Relaxed structures from a DFT study of S on C's site at the C core of the basal 30° Shockley partial in SiC (P63mc)

They can include metastable forms and reference structures, such as a clean host or a free molecule. Learned potentials proposed many of the starting structures, and made any amorphous part.

The defect in the dipole's cell (C447SSi448), relaxed in r2SCAN:
896
Lattice="19.1785 -20.1684 -0.681 18.2296 20.1684 0.7312 0 0 12.3107" pbc="T T T"
Si 17.19 0.312 0.037
Si 20.828 -2.201 0.131
C 15.437 -0.335 0.088
C 17.264 -17.957 0.193
Si 20.829 -17.333 0.196
C 20.903 -5.354 0.241
Si 19.113 -4.733 0.228
C 19.062 -2.836 0.155
C 24.437 -2.8 0.184
Si 15.509 -2.234 0.188
Si 26.213 -2.137 0.196
C 15.549 -15.435 0.286
C 20.881 -15.441 0.25
Si 19.109 -14.81 0.26
C 19.139 -12.914 0.291
C 24.496 -12.921 0.315
Si 15.584 -12.291 0.324
Si 20.923 -12.29 0.292
C 15.593 -10.406 0.323
C 20.932 -10.398 0.302
Si 17.371 -9.777 0.302
Si 22.714 -9.763 0.323
C 17.367 -7.884 0.283
C 22.709 -7.861 0.317
Si 15.588 -7.273 0.3
Si 20.923 -7.246 0.283
C 15.574 -5.388 0.271
Si 13.794 -4.795 0.33
Si 24.478 -4.697 0.277
C 13.761 -2.897 0.293
C 13.805 -12.905 0.364
C 10.257 -10.391 0.428
C 26.287 -10.402 0.384
Si 12.036 -9.776 0.375
Si 28.07 -9.768 0.45
C 12.034 -7.893 0.357
Si 10.251 -7.284 0.42
Si 26.287 -7.212 0.391
C 10.248 -5.412 0.434
C 26.283 -5.3 0.358
Si 11.646 0.354 0.387
C 28.068 -7.856 0.476
Si 8.474 -4.776 0.512
Si 29.896 -4.699 0.543
Si 10.226 -2.276 0.489
C 31.673 -5.351 0.596
C 8.475 -2.907 0.572
C 29.94 -2.802 0.603
C 10.179 -0.493 0.618
C 3.219 -2.842 0.668
Si 5.001 -2.216 0.654
Si 31.753 -2.192 0.69
C 5.074 -0.322 0.746
Si 8.596 0.259 0.738
C 31.878 -0.298 0.837
Si 3.323 0.313 0.774
Si 35.416 0.32 0.839
Si 30.142 0.344 0.91
C 3.417 2.205 0.875
Si 7.023 2.802 0.946
C 8.8 2.144 1.008
C 30.201 2.242 1.025
Si 33.736 2.844 0.962
C 7.074 4.698 0.999
Si 5.292 5.344 0.966
Si 7.108 7.862 1.041
Si 28.481 2.972 1.142
Si 10.689 5.297 1.121
Si 32.015 5.373 1.07
C 10.688 7.212 1.123
C 28.49 4.827 1.163
Si 26.711 5.421 1.24
C 26.708 7.298 1.232
Si 12.471 7.853 1.203
Si 28.487 7.904 1.173
C 12.465 9.753 1.214
Si 24.927 10.403 1.229
C 24.929 12.283 1.225
Si 12.473 12.923 1.247
C 25.002 2.253 1.314
C 12.5 4.695 1.256
C 23.185 4.754 1.321
Si 16.082 5.356 1.327
Si 21.408 5.375 1.341
C 16.054 7.249 1.281
C 21.385 7.266 1.308
Si 17.83 7.88 1.302
Si 23.155 7.9 1.284
C 17.819 9.767 1.292
C 23.15 9.778 1.267
Si 14.248 10.391 1.26
Si 19.598 10.402 1.293
C 14.253 12.291 1.282
C 19.603 12.294 1.301
Si 17.828 12.917 1.309
Si 23.159 12.914 1.272
C 17.851 14.805 1.341
C 23.175 14.795 1.303
Si 16.08 15.439 1.34
Si 21.411 15.435 1.34
Si 25.08 0.353 1.436
C 14.353 2.194 1.417
C 19.716 2.216 1.425
Si 12.531 2.809 1.358
Si 17.93 2.841 1.426
Si 23.229 2.866 1.37
C 17.87 4.728 1.355
C 16.129 17.333 1.401
Si 17.919 17.964 1.419
C 23.35 -0.297 1.525
Si 19.827 0.321 1.535
C 17.995 19.859 1.498
C 18.083 -0.324 1.577
Si 14.5 0.301 1.611
C 19.924 -17.958 1.721
Si 18.161 -17.329 1.74
C 16.406 -2.85 1.727
C 21.737 -2.824 1.693
Si 18.165 -2.214 1.684
Si 23.508 -2.182 1.688
C 12.767 -0.365 1.727
C 18.211 -15.439 1.794
Si 16.443 -14.807 1.824
Si 21.784 -14.812 1.799
C 21.814 -12.913 1.829
Si 18.25 -12.292 1.835
C 18.261 -10.404 1.84
Si 20.04 -9.77 1.838
C 14.703 -7.893 1.848
C 20.034 -7.873 1.824
Si 18.253 -7.258 1.816
C 18.234 -5.368 1.779
C 23.586 -5.335 1.818
Si 16.452 -4.747 1.793
Si 21.789 -4.719 1.774
C 27.209 -2.722 1.815
Si 12.84 -2.255 1.829
C 16.469 -12.914 1.854
Si 12.923 -12.278 1.914
Si 23.603 -12.292 1.851
C 12.928 -10.401 1.906
C 23.609 -10.395 1.869
Si 14.706 -9.78 1.868
Si 25.393 -9.76 1.913
C 25.389 -7.847 1.919
Si 12.92 -7.287 1.888
Si 23.6 -7.231 1.86
C 12.911 -5.412 1.876
Si 27.193 -4.655 1.903
Si 9.364 -9.775 1.976
C 9.362 -7.901 1.964
Si 7.588 -7.275 2.027
Si 28.966 -7.224 2.033
Si 11.132 -4.792 1.965
C 11.113 -2.916 2
C 7.593 -5.403 2.055
C 28.977 -5.318 2.051
Si 5.833 -4.747 2.113
Si 7.636 -2.243 2.143
Si 29.053 -2.16 2.144
Si 32.581 -4.722 2.16
C 5.858 -2.858 2.177
C 32.63 -2.826 2.228
Si 2.346 -2.207 2.219
Si 34.429 -2.201 2.267
C 7.703 -0.351 2.272
C 2.414 -0.312 2.295
Si 0.662 0.319 2.317
Si 5.965 0.295 2.312
Si 27.638 0.551 2.347
C 34.515 -0.306 2.366
Si 32.759 0.329 2.402
Si 4.326 2.827 2.435
C 29.275 -0.294 2.455
C 6.096 2.187 2.454
C 32.842 2.219 2.496
C 4.382 4.721 2.49
Si 9.759 2.727 2.615
Si 31.091 2.861 2.566
C 9.787 4.649 2.627
C 31.123 4.749 2.615
Si 7.992 5.312 2.56
C 8.005 7.225 2.585
C 27.621 2.369 2.705
Si 29.369 5.418 2.694
C 29.376 7.295 2.704
Si 9.79 7.85 2.652
C 9.787 9.756 2.678
Si 11.569 10.393 2.744
Si 25.855 2.919 2.824
C 25.828 4.791 2.798
Si 13.398 5.337 2.796
Si 24.056 5.399 2.844
C 13.377 7.235 2.757
C 18.723 7.257 2.848
C 24.043 7.283 2.821
Si 15.156 7.87 2.808
Si 20.496 7.887 2.845
Si 25.818 7.905 2.778
C 15.145 9.761 2.805
C 20.487 9.772 2.83
C 25.815 9.778 2.76
Si 16.927 10.397 2.828
Si 22.263 10.406 2.81
C 11.57 12.3 2.771
C 16.932 12.292 2.843
C 22.268 12.293 2.813
Si 15.153 12.916 2.83
Si 20.496 12.918 2.841
C 11.602 2.127 2.875
C 22.363 2.23 2.928
Si 15.251 2.828 2.947
C 15.196 4.717 2.864
C 20.531 4.737 2.891
Si 18.751 5.364 2.887
C 15.177 14.807 2.863
C 20.516 14.803 2.872
Si 18.749 15.437 2.89
C 18.791 17.33 2.947
C 26.059 -0.247 2.99
Si 22.458 0.336 3.045
C 17.051 2.207 2.972
Si 20.586 2.85 2.95
C 15.444 -0.337 3.132
C 20.714 -0.312 3.091
Si 17.178 0.312 3.092
C 19.062 -2.837 3.236
Si 20.826 -2.2 3.211
C 17.264 -17.957 3.269
Si 20.825 -17.331 3.274
C 20.88 -15.44 3.328
Si 19.108 -14.809 3.338
C 15.576 -5.384 3.346
C 20.903 -5.355 3.32
Si 19.114 -4.733 3.307
C 13.77 -2.882 3.337
C 24.453 -2.788 3.26
Si 15.511 -2.227 3.259
Si 26.241 -2.118 3.28
Si 11.772 0.228 3.268
C 15.549 -15.435 3.363
C 13.805 -12.906 3.442
C 19.138 -12.913 3.369
C 24.496 -12.921 3.392
Si 15.584 -12.292 3.402
Si 20.923 -12.29 3.369
C 15.595 -10.409 3.401
C 20.932 -10.398 3.38
Si 17.371 -9.777 3.379
Si 22.714 -9.764 3.401
C 12.034 -7.903 3.436
C 17.368 -7.884 3.36
C 22.708 -7.862 3.395
Si 15.589 -7.27 3.376
Si 20.923 -7.247 3.362
C 26.285 -5.3 3.434
Si 13.795 -4.773 3.388
Si 24.484 -4.69 3.354
C 10.256 -10.393 3.506
C 26.287 -10.402 3.461
Si 12.036 -9.782 3.454
Si 28.07 -9.767 3.527
Si 10.25 -7.298 3.492
Si 26.287 -7.212 3.468
C 10.247 -5.435 3.502
C 28.068 -7.855 3.553
Si 8.476 -4.789 3.59
Si 29.894 -4.7 3.626
Si 10.235 -2.329 3.599
C 31.672 -5.351 3.675
C 8.473 -2.916 3.655
C 3.209 -2.844 3.745
C 29.936 -2.804 3.693
Si 4.986 -2.217 3.732
Si 31.748 -2.188 3.775
C 5.041 -0.323 3.82
Si 3.303 0.314 3.849
C 31.858 -0.294 3.934
Si 8.569 0.254 3.859
Si 35.417 0.321 3.915
Si 30.102 0.352 4.006
C 3.411 2.206 3.953
Si 7.022 2.802 4.026
Si 33.736 2.845 4.039
Si 5.292 5.344 4.044
C 8.803 2.137 4.088
C 30.204 2.24 4.11
C 7.075 4.697 4.077
Si 32.016 5.373 4.147
Si 7.108 7.861 4.118
C 10.209 -0.514 4.154
Si 28.475 2.928 4.229
C 28.486 4.803 4.245
Si 10.695 5.298 4.193
C 10.691 7.213 4.199
C 12.504 4.688 4.319
Si 26.712 5.415 4.319
C 26.709 7.294 4.31
Si 12.472 7.857 4.279
Si 28.486 7.904 4.251
C 12.465 9.756 4.291
C 23.15 9.777 4.344
Si 14.249 10.392 4.338
Si 24.926 10.401 4.307
C 24.928 12.281 4.304
Si 12.472 12.923 4.325
Si 23.158 12.911 4.349
C 25.002 2.262 4.389
Si 12.538 2.792 4.402
Si 23.23 2.867 4.445
C 17.87 4.728 4.433
C 23.184 4.754 4.398
Si 16.082 5.354 4.401
Si 21.408 5.376 4.418
C 16.055 7.248 4.358
C 21.385 7.266 4.386
Si 17.83 7.879 4.38
Si 23.155 7.899 4.362
C 17.819 9.767 4.369
Si 19.598 10.401 4.37
C 14.253 12.292 4.359
C 19.603 12.293 4.379
Si 17.828 12.917 4.387
C 17.851 14.805 4.419
C 23.171 14.792 4.38
Si 16.08 15.438 4.417
Si 21.407 15.433 4.417
Si 25.12 0.37 4.497
C 14.364 2.189 4.484
C 19.714 2.216 4.504
Si 17.928 2.839 4.501
C 16.129 17.333 4.478
Si 17.918 17.964 4.496
C 23.371 -0.289 4.586
Si 14.548 0.293 4.644
Si 19.817 0.321 4.612
C 17.994 19.859 4.574
C 12.859 -0.378 4.712
C 18.068 -0.322 4.652
C 19.921 -17.958 4.8
Si 18.16 -17.329 4.818
C 16.404 -2.847 4.808
C 21.741 -2.821 4.768
Si 18.16 -2.211 4.762
Si 23.513 -2.174 4.761
C 18.21 -15.439 4.872
Si 16.442 -14.807 4.903
Si 21.783 -14.811 4.877
C 16.469 -12.914 4.933
C 21.814 -12.912 4.907
Si 18.25 -12.292 4.913
Si 23.603 -12.294 4.929
C 18.26 -10.404 4.918
C 23.61 -10.395 4.947
Si 14.709 -9.783 4.945
Si 20.04 -9.77 4.916
C 14.709 -7.9 4.924
C 20.034 -7.873 4.902
Si 18.252 -7.257 4.894
Si 23.601 -7.231 4.936
C 12.933 -5.429 4.943
C 18.233 -5.368 4.857
C 23.587 -5.335 4.893
Si 16.449 -4.744 4.869
Si 21.791 -4.718 4.851
C 27.2 -2.732 4.896
Si 12.879 -2.273 4.873
Si 12.924 -12.278 4.991
C 12.93 -10.402 4.985
Si 25.394 -9.759 4.991
C 9.361 -7.902 5.043
C 25.39 -7.847 4.997
Si 12.932 -7.296 4.961
Si 11.155 -4.845 5.021
Si 27.191 -4.658 4.981
C 11.173 -3.016 5.024
Si 9.363 -9.776 5.055
Si 7.587 -7.276 5.105
Si 28.966 -7.226 5.111
C 7.591 -5.404 5.132
C 28.974 -5.322 5.129
Si 5.828 -4.752 5.189
Si 32.583 -4.724 5.237
Si 7.603 -2.245 5.213
Si 29.024 -2.148 5.223
C 5.84 -2.866 5.251
C 32.635 -2.829 5.304
Si 2.342 -2.207 5.298
Si 34.432 -2.201 5.344
C 7.609 -0.355 5.326
C 2.408 -0.312 5.376
C 34.523 -0.307 5.442
Si 0.657 0.319 5.397
Si 5.916 0.3 5.383
C 29.162 -0.263 5.516
Si 32.772 0.33 5.472
C 6.088 2.189 5.529
Si 4.322 2.831 5.513
C 32.845 2.22 5.574
Si 31.095 2.863 5.641
C 4.381 4.723 5.567
Si 7.997 5.31 5.636
Si 9.786 2.734 5.681
C 9.794 4.652 5.7
C 31.125 4.751 5.692
C 8.006 7.223 5.662
Si 9.79 7.851 5.728
C 27.592 2.373 5.778
Si 29.371 5.42 5.764
C 13.376 7.235 5.832
C 29.376 7.295 5.779
C 9.787 9.757 5.756
C 25.814 9.777 5.838
Si 11.569 10.393 5.822
C 11.57 12.3 5.849
C 10.245 -0.522 5.907
C 11.642 2.154 5.93
Si 25.84 2.93 5.899
C 15.194 4.717 5.94
C 25.822 4.798 5.877
Si 13.396 5.336 5.865
Si 24.053 5.402 5.922
C 18.723 7.257 5.926
C 24.042 7.284 5.899
Si 15.155 7.87 5.884
Si 20.496 7.887 5.923
Si 25.817 7.904 5.855
C 15.145 9.761 5.883
C 20.487 9.772 5.908
Si 16.927 10.396 5.906
Si 22.263 10.405 5.889
C 16.932 12.291 5.921
C 22.268 12.292 5.892
Si 15.153 12.916 5.908
Si 20.495 12.917 5.919
C 15.178 14.807 5.94
C 25.952 -0.285 6.046
C 17.046 2.208 6.05
C 22.367 2.23 6.006
Si 15.247 2.829 6.015
Si 20.587 2.849 6.027
C 20.532 4.737 5.969
Si 18.751 5.364 5.964
C 20.514 14.802 5.951
Si 18.747 15.437 5.968
C 18.789 17.33 6.026
Si 11.878 0.26 6.133
Si 22.469 0.336 6.113
Si 27.593 0.555 6.141
C 15.425 -0.331 6.222
C 20.721 -0.312 6.164
Si 17.167 0.312 6.172
C 17.263 -17.957 6.349
C 19.063 -2.836 6.313
C 24.437 -2.8 6.339
Si 15.507 -2.223 6.338
Si 20.828 -2.201 6.287
Si 20.825 -17.331 6.352
C 15.549 -15.435 6.442
C 20.88 -15.44 6.406
Si 19.108 -14.809 6.416
C 19.138 -12.913 6.447
Si 20.923 -12.29 6.447
C 17.367 -7.883 6.439
Si 20.923 -7.246 6.439
C 15.574 -5.382 6.424
C 20.903 -5.355 6.397
Si 19.114 -4.733 6.383
Si 24.478 -4.697 6.433
C 13.765 -2.874 6.419
Si 26.213 -2.138 6.352
C 13.804 -12.906 6.521
C 24.499 -12.925 6.469
Si 15.584 -12.292 6.481
C 15.594 -10.408 6.48
C 20.932 -10.398 6.458
C 26.287 -10.402 6.539
Si 12.036 -9.781 6.531
Si 17.371 -9.776 6.457
Si 22.715 -9.763 6.479
C 12.034 -7.902 6.51
C 22.709 -7.861 6.472
Si 15.588 -7.269 6.452
Si 26.287 -7.212 6.547
C 26.283 -5.3 6.513
Si 13.793 -4.769 6.46
Si 10.259 -2.327 6.501
C 10.256 -10.394 6.585
Si 28.07 -9.768 6.605
C 28.068 -7.856 6.632
Si 10.25 -7.295 6.572
C 10.25 -5.43 6.574
Si 8.481 -4.78 6.659
Si 29.896 -4.699 6.698
C 8.489 -2.902 6.705
C 31.673 -5.351 6.752
C 3.209 -2.845 6.824
C 29.94 -2.802 6.759
Si 4.986 -2.217 6.811
Si 31.753 -2.192 6.846
Si 8.661 0.229 6.798
C 5.032 -0.324 6.901
Si 3.3 0.315 6.932
C 31.878 -0.298 6.993
Si 35.414 0.321 6.996
C 3.41 2.206 7.031
Si 30.142 0.344 7.066
C 8.838 2.117 7.146
Si 7.037 2.784 7.095
Si 33.735 2.845 7.118
Si 5.297 5.338 7.12
C 30.201 2.242 7.181
C 7.084 4.687 7.151
Si 32.015 5.373 7.226
Si 7.109 7.862 7.195
Si 28.481 2.971 7.297
C 28.49 4.827 7.319
Si 10.691 5.305 7.27
C 10.689 7.217 7.276
Si 28.487 7.903 7.329
C 12.501 4.704 7.395
Si 26.71 5.421 7.396
C 16.053 7.248 7.436
C 26.708 7.297 7.388
Si 12.472 7.854 7.357
Si 23.155 7.899 7.44
C 12.465 9.754 7.37
C 17.819 9.766 7.447
C 23.15 9.777 7.423
Si 14.249 10.391 7.416
Si 19.598 10.401 7.448
Si 24.927 10.401 7.385
C 14.253 12.291 7.437
C 24.928 12.281 7.382
Si 12.473 12.923 7.403
Si 23.158 12.911 7.428
C 25.002 2.253 7.47
Si 12.534 2.823 7.461
Si 23.229 2.866 7.526
C 17.868 4.728 7.51
C 23.184 4.754 7.477
Si 16.08 5.355 7.476
Si 21.408 5.375 7.496
C 21.385 7.266 7.464
Si 17.83 7.879 7.458
C 19.603 12.293 7.457
Si 17.828 12.916 7.465
C 17.851 14.805 7.497
C 23.171 14.792 7.46
Si 16.08 15.438 7.496
Si 21.407 15.433 7.495
Si 25.08 0.353 7.592
C 14.351 2.202 7.564
C 19.714 2.216 7.58
Si 17.928 2.84 7.574
C 16.128 17.333 7.557
Si 17.917 17.964 7.576
C 12.742 -0.353 7.748
C 18.075 -0.325 7.72
C 23.35 -0.298 7.681
Si 14.486 0.312 7.713
Si 19.823 0.321 7.685
C 17.992 19.859 7.656
C 21.738 -2.824 7.849
Si 18.162 -2.214 7.838
Si 23.508 -2.182 7.844
C 19.923 -17.958 7.878
Si 18.161 -17.329 7.896
C 18.21 -15.439 7.95
C 18.232 -5.367 7.934
Si 16.45 -4.746 7.943
Si 21.789 -4.719 7.929
C 16.401 -2.848 7.886
Si 12.835 -2.252 7.931
Si 16.443 -14.807 7.98
Si 21.786 -14.813 7.954
C 16.469 -12.914 8.011
C 21.815 -12.914 7.984
Si 18.25 -12.292 7.99
Si 23.604 -12.294 8.006
C 18.261 -10.403 7.995
C 23.61 -10.396 8.024
Si 14.705 -9.779 8.022
Si 20.04 -9.77 7.994
C 14.702 -7.891 8.001
C 20.034 -7.873 7.98
Si 12.92 -7.285 8.034
Si 18.252 -7.257 7.971
Si 23.6 -7.231 8.016
C 12.911 -5.408 8.013
C 23.586 -5.335 7.974
C 27.209 -2.722 7.971
Si 12.923 -12.277 8.07
C 12.928 -10.4 8.063
Si 9.364 -9.774 8.133
Si 25.393 -9.76 8.068
C 9.362 -7.899 8.121
C 25.389 -7.848 8.075
Si 11.132 -4.788 8.084
Si 27.194 -4.655 8.058
C 11.114 -2.909 8.067
Si 7.589 -7.271 8.181
Si 28.966 -7.224 8.189
C 7.596 -5.398 8.205
C 28.977 -5.319 8.206
Si 5.835 -4.746 8.264
Si 32.581 -4.723 8.315
C 5.861 -2.858 8.322
Si 7.641 -2.237 8.28
Si 29.053 -2.16 8.299
C 32.63 -2.826 8.384
Si 2.345 -2.207 8.377
Si 34.429 -2.201 8.423
C 7.709 -0.35 8.35
Si 5.972 0.292 8.43
C 2.41 -0.312 8.457
C 34.515 -0.307 8.523
Si 0.659 0.319 8.476
Si 27.638 0.551 8.503
C 29.275 -0.294 8.61
Si 32.759 0.329 8.559
C 6.104 2.183 8.601
Si 4.332 2.825 8.587
C 4.385 4.719 8.644
C 32.841 2.219 8.652
Si 31.091 2.861 8.722
Si 7.991 5.316 8.714
C 8.004 7.227 8.739
Si 9.752 2.753 8.756
C 9.783 4.663 8.775
C 31.123 4.749 8.771
Si 9.79 7.85 8.807
C 9.787 9.755 8.834
C 27.621 2.369 8.861
Si 13.392 5.328 8.949
Si 29.369 5.418 8.85
C 13.374 7.229 8.914
C 29.376 7.295 8.86
Si 25.818 7.905 8.933
C 25.815 9.778 8.916
Si 11.569 10.392 8.899
C 11.57 12.3 8.927
Si 11.598 0.359 8.998
C 11.604 2.204 8.983
Si 25.855 2.919 8.98
C 15.193 4.719 9.018
C 20.53 4.737 9.047
C 25.828 4.791 8.953
Si 18.75 5.364 9.042
Si 24.056 5.399 9
C 18.722 7.256 9.004
C 24.044 7.283 8.976
Si 15.154 7.867 8.963
Si 20.496 7.887 9.001
C 15.144 9.759 8.961
C 20.487 9.772 8.986
Si 16.926 10.395 8.984
Si 22.263 10.406 8.967
C 16.931 12.291 8.999
C 22.268 12.292 8.97
Si 15.153 12.916 8.986
Si 20.496 12.917 8.997
C 15.177 14.807 9.019
C 20.516 14.802 9.03
Si 18.748 15.437 9.046
C 26.059 -0.247 9.145
C 17.046 2.206 9.125
C 22.362 2.23 9.084
Si 15.25 2.839 9.087
Si 20.585 2.85 9.105
C 18.791 17.33 9.105
C 20.711 -0.312 9.244
Si 17.184 0.311 9.23
Si 22.456 0.336 9.2
C 15.425 -0.337 9.271
C 17.264 -17.957 9.426
Si 20.829 -17.333 9.429
C 19.059 -2.836 9.391
C 24.453 -2.788 9.416
Si 15.504 -2.236 9.414
Si 20.825 -2.201 9.366
Si 26.241 -2.118 9.435
C 15.549 -15.435 9.519
C 20.882 -15.441 9.483
Si 19.11 -14.81 9.493
C 19.139 -12.914 9.524
C 24.496 -12.922 9.548
Si 20.924 -12.291 9.525
C 20.932 -10.398 9.535
Si 17.371 -9.776 9.535
C 17.366 -7.883 9.516
Si 15.587 -7.272 9.53
Si 20.922 -7.246 9.517
C 15.573 -5.385 9.5
C 20.901 -5.355 9.475
Si 13.793 -4.79 9.521
Si 19.112 -4.733 9.461
Si 24.484 -4.69 9.51
C 13.75 -2.887 9.476
C 10.196 -0.489 9.511
C 13.805 -12.905 9.598
Si 15.584 -12.291 9.558
C 15.593 -10.405 9.557
C 26.287 -10.401 9.617
Si 12.036 -9.776 9.609
Si 22.714 -9.764 9.556
C 12.034 -7.892 9.589
C 22.708 -7.862 9.55
Si 10.252 -7.282 9.644
Si 26.287 -7.212 9.623
C 10.25 -5.41 9.646
C 26.285 -5.3 9.589
Si 10.233 -2.276 9.629
C 10.257 -10.39 9.662
Si 28.07 -9.768 9.683
C 28.068 -7.855 9.709
Si 8.476 -4.772 9.739
C 31.672 -5.351 9.83
Si 29.894 -4.701 9.781
C 8.481 -2.903 9.793
C 29.936 -2.804 9.849
C 3.219 -2.842 9.899
Si 5.002 -2.216 9.884
Si 31.748 -2.188 9.93
Si 8.632 0.253 9.944
C 5.07 -0.323 9.965
Si 3.322 0.312 10.001
C 31.858 -0.294 10.089
Si 35.418 0.321 10.073
C 3.418 2.204 10.106
Si 30.102 0.352 10.161
C 8.819 2.141 10.233
Si 7.031 2.796 10.176
Si 33.736 2.845 10.195
C 7.077 4.695 10.23
Si 5.294 5.342 10.199
C 30.204 2.24 10.265
Si 32.016 5.373 10.303
Si 7.107 7.862 10.273
Si 28.475 2.928 10.384
C 28.486 4.803 10.4
Si 10.689 5.295 10.352
C 10.69 7.21 10.355
Si 12.47 7.853 10.436
Si 28.487 7.907 10.407
C 12.464 9.753 10.447
C 25.002 2.262 10.544
C 12.499 4.67 10.481
Si 26.713 5.416 10.474
C 16.053 7.247 10.514
C 21.385 7.266 10.541
C 26.709 7.295 10.465
Si 17.83 7.879 10.536
Si 23.155 7.9 10.517
C 17.818 9.766 10.525
C 23.15 9.778 10.5
Si 14.248 10.39 10.493
Si 19.598 10.401 10.526
Si 24.927 10.404 10.462
C 14.253 12.29 10.515
C 19.603 12.293 10.535
C 24.93 12.285 10.459
Si 12.472 12.923 10.481
Si 17.828 12.916 10.543
Si 23.16 12.914 10.505
C 23.175 14.795 10.536
C 14.373 2.203 10.647
Si 12.52 2.772 10.571
Si 23.23 2.867 10.6
C 17.868 4.726 10.588
C 23.184 4.755 10.553
Si 16.08 5.354 10.557
Si 21.408 5.376 10.573
C 17.851 14.805 10.575
Si 16.081 15.438 10.573
Si 21.411 15.435 10.572
C 16.13 17.333 10.634
C 23.37 -0.289 10.74
Si 25.119 0.37 10.652
C 19.712 2.215 10.659
Si 17.926 2.839 10.656
Si 17.919 17.964 10.653
C 17.995 19.859 10.733
C 18.06 -0.322 10.805
Si 19.816 0.32 10.766
Si 14.726 0.37 10.819
C 21.741 -2.821 10.923
Si 18.158 -2.214 10.916
Si 23.513 -2.174 10.916
S 12.734 -0.349 10.889
C 19.926 -17.959 10.955
Si 18.162 -17.33 10.973
C 18.211 -15.44 11.027
Si 21.785 -14.813 11.032
Si 18.251 -7.258 11.049
C 18.229 -5.367 11.012
C 23.587 -5.335 11.048
Si 16.445 -4.749 11.025
Si 21.79 -4.718 11.006
C 16.394 -2.849 10.962
Si 16.443 -14.807 11.058
C 16.469 -12.914 11.088
C 21.814 -12.913 11.062
Si 12.924 -12.276 11.147
Si 18.251 -12.292 11.068
Si 23.603 -12.293 11.084
C 12.928 -10.398 11.14
C 18.261 -10.404 11.073
C 23.609 -10.395 11.102
Si 14.705 -9.778 11.1
Si 20.04 -9.77 11.071
Si 25.394 -9.759 11.146
C 14.701 -7.889 11.08
C 20.033 -7.873 11.057
Si 12.92 -7.28 11.116
Si 23.601 -7.231 11.092
C 12.911 -5.392 11.101
Si 27.191 -4.659 11.137
C 27.2 -2.732 11.052
Si 12.851 -2.526 11.056
Si 9.366 -9.769 11.21
C 9.366 -7.89 11.198
C 25.39 -7.847 11.152
Si 11.108 -4.806 11.183
C 11.086 -2.933 11.192
Si 7.589 -7.27 11.259
Si 28.966 -7.226 11.266
C 7.596 -5.398 11.286
C 28.974 -5.322 11.285
Si 5.835 -4.745 11.344
Si 32.583 -4.724 11.392
C 5.861 -2.858 11.405
Si 7.638 -2.234 11.367
Si 29.024 -2.148 11.378
C 32.635 -2.829 11.459
Si 2.351 -2.207 11.453
Si 34.432 -2.201 11.499
C 2.425 -0.312 11.531
C 7.69 -0.346 11.465
Si 5.968 0.296 11.522
C 34.523 -0.307 11.597
Si 0.667 0.318 11.552
Si 32.772 0.33 11.627
C 29.162 -0.263 11.671
C 6.099 2.189 11.682
C 32.845 2.22 11.729
Si 4.33 2.827 11.666
C 4.383 4.721 11.722
Si 9.755 2.736 11.849
Si 31.095 2.863 11.796
C 31.125 4.751 11.847
Si 7.991 5.313 11.793
C 8.004 7.225 11.817
C 27.592 2.373 11.933
C 9.786 4.654 11.858
Si 29.371 5.421 11.919
C 29.377 7.296 11.934
Si 9.79 7.849 11.885
C 9.787 9.755 11.911
C 25.823 4.798 12.032
Si 13.391 5.326 12.029
C 13.373 7.227 11.989
Si 15.154 7.867 12.041
Si 25.818 7.906 12.01
C 15.143 9.758 12.038
C 25.817 9.781 11.993
Si 11.569 10.392 11.977
Si 22.264 10.406 12.044
C 11.57 12.299 12.004
C 22.269 12.294 12.047
C 11.611 2.165 12.131
Si 25.84 2.93 12.054
C 15.193 4.72 12.1
C 20.532 4.737 12.124
Si 18.751 5.364 12.12
Si 24.053 5.403 12.077
C 18.723 7.257 12.081
C 24.043 7.286 12.054
Si 20.496 7.887 12.078
C 20.487 9.772 12.063
Si 16.926 10.395 12.062
C 16.931 12.291 12.076
Si 15.153 12.915 12.064
Si 20.497 12.918 12.074
C 15.178 14.806 12.096
C 20.517 14.804 12.106
Si 18.75 15.438 12.123
C 25.952 -0.285 12.201
C 17.046 2.206 12.209
C 22.366 2.23 12.161
Si 15.25 2.842 12.196
Si 20.587 2.849 12.182
C 18.794 17.331 12.181
C 20.719 -0.312 12.318
Si 22.468 0.336 12.267
Si 27.593 0.554 12.297
